Relaxed structures: amorphous Si67N19H14 at 2.244 g/cm³

A learned potential made each cell by melting and quenching, and DFT then relaxed it at 0 K.

A cell of the glass, at a fixed density (H15N21Si73), relaxed in r2SCAN+rVV10:
109
Lattice="12.0415 0 0 0 12.0415 0 0 0 12.0415" pbc="T T T"
N 9.36 10.968 0.088
Si 4.446 8.295 0.177
H 11.038 6.322 0.478
Si 7.598 11.234 0.548
Si 8.314 7.583 0.563
Si 6.025 5.716 0.815
Si 1.625 4.645 0.993
N 4.766 6.858 1.106
Si 2.799 9.787 1.052
N 7.649 6.145 1.326
N 11.771 10.125 1.331
Si 4.198 11.67 1.34
Si 10.058 10.005 1.382
Si 0.763 2.444 1.455
N 9.643 8.267 1.492
Si 6.551 2.962 1.635
N 5.505 4.318 1.676
Si 10.761 6.929 1.811
Si 3.797 4.225 2.047
Si 3.006 1.931 2.229
N 8.098 3.45 2.251
N 0.18 7.58 2.449
H 6.071 1.832 2.465
Si 1.553 6.472 2.471
Si 8.4 5.161 2.57
Si 3.898 6.602 2.641
N 2.147 9.471 2.638
Si 0.459 9.285 2.659
N 10.093 5.591 2.753
N 9.493 10.766 2.822
Si 8.119 11.861 2.769
Si 8.876 2.12 3.104
Si 11.195 2.259 3.181
H 6.784 7.647 3.235
Si 5.01 10.35 3.312
Si 11.062 4.532 3.847
Si 5.472 8.01 3.849
H 7.739 5.44 3.869
N 11.925 10.008 4.094
Si 1.26 5.055 4.246
Si 2.946 9.786 4.165
Si 10.356 10.695 4.307
Si 2.684 3.096 4.362
Si 6.547 11.545 4.5
H 3.241 8.457 4.825
Si 10.782 0.818 5.079
Si 5.658 1.632 5.246
H 9.676 9.825 5.284
Si 1.042 10.234 5.402
Si 8.976 2.224 5.544
Si 4.789 3.948 5.625
Si 10.325 4.111 6.023
Si 5.571 7.488 6.202
Si 1.702 2.228 6.344
Si 6.906 5.415 6.405
Si 1.432 5.961 6.404
H 9.801 7.223 6.382
Si 0.495 0.259 6.501
Si 3.814 6.009 6.626
Si 7.267 10.859 6.633
H 8.608 10.211 6.727
Si 3.941 2.062 6.768
Si 1.007 8.338 6.838
Si 9.209 5.931 6.886
Si 7.478 1.125 7.083
Si 0.303 3.928 7.314
H 2.298 8.591 7.549
H 10.159 9.408 7.712
Si 6.044 9.218 7.859
Si 11.53 9.303 8.306
H 3.193 10.692 8.338
N 4.325 1.569 8.369
H 2.775 3.892 8.442
Si 7.338 4.522 8.57
H 1.151 6.744 8.651
Si 0.025 11.552 8.669
Si 5.984 1.637 8.791
Si 4.194 6.28 8.904
Si 9.399 1.668 9.027
H 9.738 11.323 8.977
Si 9.514 5.259 9.181
Si 4.188 9.945 9.176
H 1.937 2.211 9.321
N 10.401 12.023 9.343
N 6.478 3.204 9.36
Si 11.393 3.652 9.6
Si 3.313 1.871 9.739
Si 7.324 8.363 9.727
Si 3.094 4.48 9.789
Si 6.307 6.211 9.773
Si 1.163 7.108 10.116
N 5.894 0.61 10.212
Si 3.332 8.011 10.154
Si 9.337 7.317 10.459
Si 11.432 8.511 10.471
N 3.019 0.413 10.618
N 8.681 1.232 10.596
N 4.01 3.209 10.63
Si 1.301 12.018 10.636
Si 1.073 4.912 10.81
Si 4.572 11.64 10.839
Si 5.708 3.557 10.882
Si 9.996 0.233 11.158
N 6.045 5.225 11.222
Si 7.13 1.068 11.336
Si 11.896 1.682 11.407
Si 6.651 9.156 11.877
Si 0.688 10.019 11.899
N 6.507 2.511 12.03

A cell of the glass, at a fixed density (H15N21Si74), relaxed in r2SCAN+rVV10:
110
Lattice="12.0891 0 0 0 12.0891 0 0 0 12.0891" pbc="T T T"
N 2.722 6.252 -0.001
Si 0.151 7.37 0.306
Si 7.052 2.894 0.418
Si 10.042 6.909 0.82
N 5.399 9.384 0.908
Si 2.122 10.771 0.945
Si 4.807 2.446 0.988
N 5.266 6.168 1.239
Si 10.077 1.455 1.42
Si 5.895 4.537 1.545
Si 1.76 6.068 1.491
Si 7.003 9.007 1.532
Si 7.85 1.287 1.858
Si 10.687 3.599 1.966
Si 0.977 3.725 2.043
Si 4.068 9.753 1.972
Si 8.045 11.013 2.127
Si 10.364 11.496 2.393
Si 0.584 11.298 2.552
Si 5.212 7.136 2.717
N 3.806 8.206 2.754
N 6.734 8.003 2.959
H 4.557 10.761 2.952
Si 10.332 7.315 3.244
Si 0.917 1.452 3.333
Si 4.706 2.202 3.356
Si 2.407 7.302 3.411
Si 5.538 4.42 3.808
Si 6.975 1.699 3.969
N 4.976 6.041 4.039
H 7.755 5.97 4.132
Si 7.983 7.43 4.084
Si 9.613 3.79 4.155
Si 0.391 8.202 4.279
Si 2.933 1.267 4.506
Si 0.858 4.152 4.483
Si 7.654 10.974 4.466
Si 7.435 3.767 4.83
Si 10.943 5.549 4.758
Si 0.57 10.494 4.754
Si 10.474 11.38 4.761
H 6.442 10.271 4.949
N 7.697 0.532 5.035
H 3.549 10.26 4.984
N 10.02 2.378 5.107
N 9.117 10.287 5.074
Si 11.754 2.218 5.179
Si 3.712 6.413 5.206
H 10.644 8.452 5.576
Si 2.638 11.271 5.603
Si 9.236 0.964 5.786
N 7.994 7.933 5.793
H 4.05 7.687 5.921
Si 2.407 2.982 5.972
Si 9.355 8.954 6.064
N 10.918 6.241 6.373
Si 0.282 7.227 6.554
H 5.95 6.588 6.71
Si 3.612 4.737 6.932
Si 7.511 4.009 7.128
Si 7.299 7.007 7.112
Si 0.676 1.927 7.239
N 8.264 5.602 7.345
H 4.829 10.837 7.632
Si 9.944 5.703 7.697
N 9.65 9.257 7.727
N 0.312 8.495 7.796
Si 3.521 11.55 7.766
H 3.841 0.912 7.919
Si 1.587 5.613 7.874
H 2.951 8.564 7.889
Si 5.437 3.544 8.013
H 7.305 10.34 7.957
N 10.422 4.113 8.147
Si 11.716 0.016 8.208
Si 9.406 0.688 8.172
Si 11.24 9.696 8.316
Si 9.134 2.977 8.467
Si 0.027 3.817 8.487
N 7.279 7.858 8.643
Si 8.18 9.379 8.689
H 10.217 6.647 8.811
Si 1.782 8.322 8.769
N 1.807 6.664 9.297
Si 6.127 4.804 9.855
Si 2.825 10.918 9.929
H 4.023 2.514 10.009
Si 6.741 7.109 10.148
N 1.883 9.439 10.079
Si 7.981 0.203 10.162
Si 11.755 0.35 10.518
Si 11.051 10.212 10.634
H 6.562 9.615 10.685
N 4.308 10.547 10.715
Si 8.485 3.514 10.783
Si 0.129 4.135 10.836
N 5.096 7.581 10.808
Si 8.778 10.082 10.819
H 4.908 11.376 10.8
N 4.748 4.823 10.938
Si 1.386 6.149 10.894
Si 9.754 1.369 11.195
Si 3.822 3.353 11.233
Si 5.258 9.243 11.277
Si 1.813 0.453 11.44
Si 0.92 9.381 11.591
Si 4.424 6.297 11.805
Si 1.695 2.827 11.948
Si 8.225 8.052 11.875
Si 10.157 4.673 12.034

A cell of the glass, at a fixed density (H16N20Si73), relaxed in r2SCAN+rVV10:
109
Lattice="12.0193 0 0 0 12.0193 0 0 0 12.0193" pbc="T T T"
Si 8.804 2.831 0.062
Si 4.453 3.018 0.193
Si 6.648 8.01 0.213
Si 6.447 0.159 0.32
Si 7.659 5.286 0.326
Si 0.045 9.939 0.326
N 3.401 10.979 0.338
Si 10.518 4.426 0.404
Si 8.777 0.534 0.467
Si 11.907 7.595 0.484
N 9.288 5.699 0.681
N 5.208 8.868 0.735
N 6.542 6.439 0.908
Si 2.272 7.227 0.948
N 7.501 3.658 0.955
Si 2.02 5.003 1.419
Si 9.916 6.924 1.749
Si 0.859 0.721 1.833
Si 3.063 11.929 1.81
Si 6.024 3.423 1.861
Si 8.253 8.54 1.948
Si 5.171 1.148 2.039
Si 4.25 8.136 2.095
Si 11.938 4.492 2.207
H 3.082 4.675 2.404
Si 6.378 6.918 2.634
Si 11.878 10.713 2.64
Si 8.814 0.374 2.79
Si 9.531 10.205 3.136
Si 0.389 2.509 3.19
N 3.688 9.139 3.389
Si 10.532 5.638 3.636
Si 2.647 10.549 3.646
Si 6.589 0.458 3.723
H 3.447 3.121 3.741
Si 6.673 4.822 3.751
Si 10.238 1.957 3.883
N 0.938 10.47 4.075
Si 8.804 3.886 4.364
Si 2.161 3.338 4.481
H 2.862 6.423 4.804
Si 4.465 9.461 4.918
Si 6.489 10.482 4.898
N 3.474 10.929 5.121
Si 7.345 1.914 5.285
Si 8.684 10.011 5.347
Si 1.8 5.537 5.39
Si 11.716 6.521 5.408
H 11.398 8.721 5.676
Si 0.314 10.859 5.72
Si 10.986 0.837 5.8
H 4.559 5.784 5.93
Si 5.91 5.176 5.976
H 4.242 8.415 5.952
Si 8.828 0.215 6.24
N 11.333 9.568 6.29
Si 2.196 2.621 6.615
Si 3.135 11.612 6.648
Si 8.935 4.355 6.671
Si 11.935 2.646 6.899
Si 5.983 2.963 6.904
Si 11.134 4.864 6.922
N 1.504 11.132 7.002
N 3.143 1.26 7.153
Si 6.092 10.889 7.204
Si 7.591 6.262 7.341
Si 8.169 8.664 7.273
Si 2.444 4.75 7.606
N 4.4 10.957 7.645
H 11.183 7.514 7.93
Si 11.038 8.978 7.892
H 3.799 5.244 7.97
N 6.68 9.371 7.963
Si 7.923 2.74 8.117
Si 4.302 1.995 8.219
Si 7.781 0.322 8.272
N 9.391 9.275 8.422
Si 1.086 11.125 8.703
N 0.108 9.731 8.949
H 3.785 3.147 9.005
Si 11.619 2.887 9.14
Si 10.405 4.904 9.201
Si 4.137 11.278 9.313
H 5.198 5.952 9.43
Si 8.997 10.637 9.435
N 4.646 0.885 9.507
Si 6.636 6.279 9.607
Si 6.421 9.299 9.637
Si 1.334 4.441 9.723
N 2.487 10.981 9.707
H 1.699 7.563 9.817
Si 11.859 0.737 9.937
H 0.117 9.306 9.873
Si 8.445 3.917 9.995
H 6.638 2.412 10.1
H 4.041 7.656 10.233
H 7.726 10.079 10.297
N 5.136 10.214 10.253
N 6.708 7.852 10.465
N 7.374 5.142 10.644
Si 5.58 1.607 10.774
Si 2.721 7.947 10.83
Si 11.752 5.76 10.879
Si 10.398 11.36 11.196
Si 2.239 10.211 11.286
Si 2.298 3.515 11.672
Si 0.749 1.755 11.816
H 11.553 2.64 11.974
Si 5 10.402 12.017

A cell of the glass, at a fixed density (H15N21Si73), relaxed in r2SCAN+rVV10:
109
Lattice="12.0415 0 0 0 12.0415 0 0 0 12.0415" pbc="T T T"
H 2.388 2.24 0.046
Si 8.322 6.001 0.342
Si 5.405 4.298 0.494
Si 4.963 8.316 0.51
Si 5.399 11.335 0.47
Si 10.833 0.045 0.814
Si 7.662 3.746 0.814
H 4.421 3.248 0.895
H 3.032 5.981 0.867
Si 7.429 0.298 1.016
N 4.194 0.455 0.964
Si 0.938 11.299 1.239
Si 4.415 6.208 1.432
N 5.167 9.835 1.433
Si 9.085 10.682 1.379
Si 11.06 3.689 1.539
H 9.638 4.216 1.467
N 1.682 0.634 2.083
Si 11.669 6.525 2.1
Si 1.586 8.281 2.056
N 1.086 9.949 2.407
Si 3.373 0.536 2.475
Si 10.568 1.636 2.531
Si 7.444 2.052 2.595
N 11.776 4.845 2.713
Si 8.446 6.483 2.7
H 10.089 6.941 2.698
Si 4.615 9.802 3.14
N 4.244 6.25 3.164
Si 0.675 1.325 3.363
N 3.468 11.083 3.353
N 3.833 1.872 3.46
Si 5.381 2.661 3.516
Si 9.424 9.806 3.553
Si 3.4 7.734 3.651
Si 1.825 10.681 3.828
N 1.349 2.826 4.056
Si 4.783 4.858 4.058
Si 7.761 8.244 4.07
Si 0.255 4.197 4.302
N 0.959 12.036 4.489
Si 8.638 5.27 4.711
Si 8.18 1.572 4.779
Si 2.913 2.634 4.753
Si 10.94 8.324 4.847
H 1.902 9.646 4.878
Si 6.259 9.858 4.918
N 3.519 4.233 5.131
Si 8.283 11.235 5.117
Si 0.415 6.377 5.354
N 11.281 3.312 5.473
Si 9.542 3.316 5.553
Si 6.534 4.891 5.57
Si 6.229 2.477 5.821
Si 2.499 7.219 5.8
Si 9.085 7.298 5.847
Si 0.323 11.946 6.12
N 3.054 1.624 6.178
Si 4.521 0.65 6.499
Si 11.326 9.912 6.538
Si 3.501 5.22 6.61
Si 11.918 2.312 6.8
Si 5.517 8.635 6.917
N 2.211 8.466 7.002
Si 5.576 6.253 7.139
Si 9.23 10.67 7.212
Si 2.081 1.968 7.633
Si 0.285 6.093 7.67
Si 0.646 8.438 7.844
Si 9.297 3.423 7.915
Si 8.637 8.522 7.912
Si 3.503 9.12 7.915
Si 10.144 6.365 8.119
Si 1.628 11.665 8.123
Si 5.488 2.374 8.221
N 10.922 2.787 8.183
N 4.773 0.776 8.315
Si 3.459 3.719 8.42
N 3.179 10.758 8.357
N 9.165 5.047 8.573
H 6.013 5.969 8.551
N 9.828 7.811 8.99
Si 6.68 8.649 9.017
Si 8.652 0.026 9.067
Si 7.668 2.164 9.066
H 8.306 5.246 9.081
H 3.666 8.353 9.202
Si 4.167 11.699 9.496
Si 0.386 10 9.622
H 3.252 4.394 9.729
H 0.861 2.143 9.775
Si 11.476 2.592 9.838
Si 7.045 10.682 10.099
Si 10.443 8.564 10.445
N 2.88 0.011 10.631
N 5.425 11.19 10.699
Si 10.136 0.927 10.783
H 4.454 1.985 10.859
H 2.213 7.466 10.972
H 5.209 4.552 11.073
Si 6.904 7.706 11.298
Si 1.936 10.676 11.264
Si 8.106 1.962 11.394
Si 11.713 4.408 11.384
H 1.142 4.695 11.437
Si 8.473 9.443 11.541
Si 3.428 1.282 11.677
Si 10.66 6.487 11.878
Si 2.706 8.533 11.893

A cell of the glass, at a fixed density (H15N21Si73), relaxed in r2SCAN+rVV10:
109
Lattice="12.0415 0 0 0 12.0415 0 0 0 12.0415" pbc="T T T"
Si 0.553 5.56 0.07
Si 8.421 5.573 0.072
Si 10.498 6.664 0.058
N 2.911 11.427 0.095
Si 10.009 0.034 0.222
Si 7.457 1.162 0.429
N 11.667 0.483 0.487
Si 2.331 9.827 0.496
N 4.114 1.88 0.748
Si 6.566 8.7 0.799
Si 0.935 3.471 0.966
N 5.853 4.119 1.164
Si 3.395 0.453 1.415
N 8.802 0.575 1.439
Si 5.621 2.421 1.434
Si 3.612 7.391 1.449
N 0.856 10.099 1.402
H 11.774 2.87 1.573
N 3.454 9.155 1.612
Si 8.605 9.344 1.647
Si 0.531 11.77 1.754
H 2.024 3.619 1.967
Si 6.977 5.252 2.026
Si 1.362 6.656 1.96
N 1.911 0.691 2.242
Si 10.277 7.885 2.159
Si 5.695 7.22 2.415
Si 0.399 8.748 2.438
N 4.533 11.694 2.463
H 10.156 3.252 2.794
Si 8.53 11.479 2.758
Si 4.028 10.087 2.971
N 5.537 2.083 3.123
N 11.883 12.007 3.328
Si 5.535 0.45 3.622
Si 1.093 1.157 3.724
H 0.514 2.524 3.66
N 7.127 11.777 3.741
H 5.895 2.776 3.774
H 2.843 10.388 3.842
H 2.784 5.096 3.897
H 8.662 1.89 4.115
Si 9.447 3.15 4.096
Si 0.225 6.094 4.055
Si 10.484 11.352 4.095
Si 8.146 5.071 4.248
Si 9.908 6.699 4.164
Si 5.314 8.582 4.269
H 10.638 9.877 4.299
Si 1.066 8.197 4.687
H 0.625 4.9 4.859
H 4.838 4.446 4.964
H 10.45 3.103 5.197
Si 3.424 4.868 5.216
N 5.239 0.154 5.327
Si 3.338 8.339 5.465
Si 6.876 11.485 5.462
Si 1.993 1.291 5.9
H 6.827 3.452 6.025
Si 6.847 9.183 6.01
Si 8.79 7.75 6.201
Si 10.314 0.107 6.251
Si 3.995 0.196 6.599
Si 2.492 3.411 6.728
Si 7.733 5.706 6.7
Si 8.186 0.781 6.813
Si 3.504 6.513 6.843
Si 0.233 8.32 6.868
Si 12.025 1.375 7.148
Si 3.594 9.985 7.096
Si 7.401 2.852 7.272
H 3.801 3.118 7.407
Si 5.495 5.724 7.865
Si 10.205 8.432 7.977
Si 1.474 9.867 8.033
Si 1.456 6.739 8.133
Si 5.65 9.403 8.122
Si 10.224 10.731 8.163
Si 9.017 4.152 8.382
Si 1.27 4.444 8.569
Si 11.303 3.104 8.689
Si 0.277 11.704 8.673
Si 4.718 1.228 8.829
Si 5.663 3.426 8.757
Si 8.422 11.981 8.93
Si 6.217 11.357 9.4
Si 5.415 7.461 9.491
H 3.265 10.889 9.606
Si 1.061 8.501 9.878
N 3.526 1.364 10.122
N 1.033 0.145 10.16
N 11.053 2.143 10.195
N 6.233 3.862 10.367
Si 10.667 8.345 10.387
Si 9.5 1.335 10.474
Si 2.704 11.924 10.49
Si 7.95 3.81 10.629
Si 2.411 5.278 10.581
Si 0.287 1.342 11.149
Si 3.456 7.386 11.053
N 3.664 4.188 11.245
N 2.221 8.695 11.198
N 8.238 2.23 11.276
Si 3.243 2.506 11.41
Si 6.597 6.863 11.377
Si 5.332 4.714 11.603
Si 9.271 10.002 11.56
Si 6.947 10.833 11.552
N 1.526 2.41 11.72

A cell of the glass, at a fixed density (H16N20Si73), relaxed in r2SCAN+rVV10:
109
Lattice="12.0193 0 0 0 12.0193 0 0 0 12.0193" pbc="T T T"
Si 3.959 1.574 0.222
Si 4.873 8.629 0.337
H 2.731 3.971 0.429
N 6.645 8.659 0.451
Si 2.851 5.431 0.711
Si 11.569 3.139 0.786
Si 3.468 11.34 0.775
Si 1.06 11.68 0.837
Si 11.078 5.419 0.855
Si 7.366 3.552 0.976
H 9.16 0.92 1.168
Si 9.431 2.355 1.529
H 7.136 11.016 1.586
Si 9.864 9.143 1.706
Si 7.538 9.593 1.711
Si 0.982 6.08 1.965
Si 0.964 1.72 2.073
Si 4.703 5.836 2.133
Si 11.937 10.139 2.188
H 5.811 0.507 2.332
Si 3.281 1.957 2.436
Si 9.517 5.521 2.593
Si 7.095 5.184 2.677
Si 3.778 8.153 2.672
Si 1.233 8.25 2.818
Si 4.521 11.945 2.827
Si 3.852 3.981 3.444
Si 9.864 7.58 3.472
Si 9.709 2.336 3.891
Si 1.823 5.073 3.919
Si 7.353 8.974 4.039
Si 11.84 1.407 4.093
N 5.022 11.042 4.316
Si 11.722 11.116 4.293
N 6.794 5.243 4.42
Si 5.096 9.277 4.405
H 2.641 11.521 4.357
N 8.389 7.622 4.48
Si 10.191 4.503 4.654
Si 11.875 7.478 4.695
Si 3.137 6.757 4.756
Si 5.341 4.555 5.14
H 5.2 1.441 5.28
Si 1.803 10.745 5.312
Si 7.855 6.251 5.406
Si 5.647 0.062 5.578
N 4.502 6.061 5.624
Si 0.42 4.615 5.679
N 7.367 12.002 5.737
N 9.119 5.186 5.929
Si 7.921 10.333 5.854
Si 2.816 8.716 6.047
Si 10.21 10.796 6.05
Si 0.779 2.245 6.098
N 4.696 8.84 6.25
Si 11.43 8.776 6.625
Si 5.274 7.078 6.731
N 9.847 0.359 6.833
N 7.793 2.669 6.793
N 6.996 6.931 6.784
Si 8.216 0.964 6.898
Si 1.424 0.136 7.139
Si 6.201 3.354 7.08
Si 8.944 3.953 7.141
H 10.253 3.271 7.235
N 5.147 11.619 7.203
N 7.142 9.597 7.336
Si 11.321 1.072 7.46
Si 5.424 9.963 7.54
Si 1.33 5.681 7.633
Si 1.375 8.049 7.745
H 6.453 4.545 7.941
Si 7.73 8.064 8
N 5.242 2.291 8.097
N 4.671 6.769 8.304
H 8.569 4.584 8.423
Si 10.124 7.933 8.364
N 7.565 0.555 8.498
Si 5.804 0.669 8.493
Si 3.504 5.48 8.712
H 10.252 9.613 8.759
H 10.62 4.835 8.856
N 4.713 9.454 9.032
Si 4.229 3.22 9.195
Si 11.959 5.098 9.449
Si 2.115 11.897 9.383
Si 5.26 7.857 9.524
N 6.98 7.879 9.585
H 5.211 0.161 9.737
Si 10.933 1.424 9.734
Si 8.716 0.338 9.798
Si 1.589 8.291 10.07
Si 3.381 9.999 10.095
Si 10.113 10.382 10.176
H 6.631 5.003 10.301
Si 2.542 2.011 10.366
Si 11.411 7.187 10.438
H 5.201 3.464 10.477
Si 0.357 3.067 10.601
Si 0.125 11.605 10.625
H 8.958 5.083 10.661
Si 3.067 6.575 10.763
N 4.595 7.481 11.049
H 7.996 0.426 11.099
Si 7.582 7.679 11.269
Si 6.081 2.272 11.44
Si 7.649 5.292 11.354
Si 9.793 8.456 11.521
N 4.052 10.057 11.747
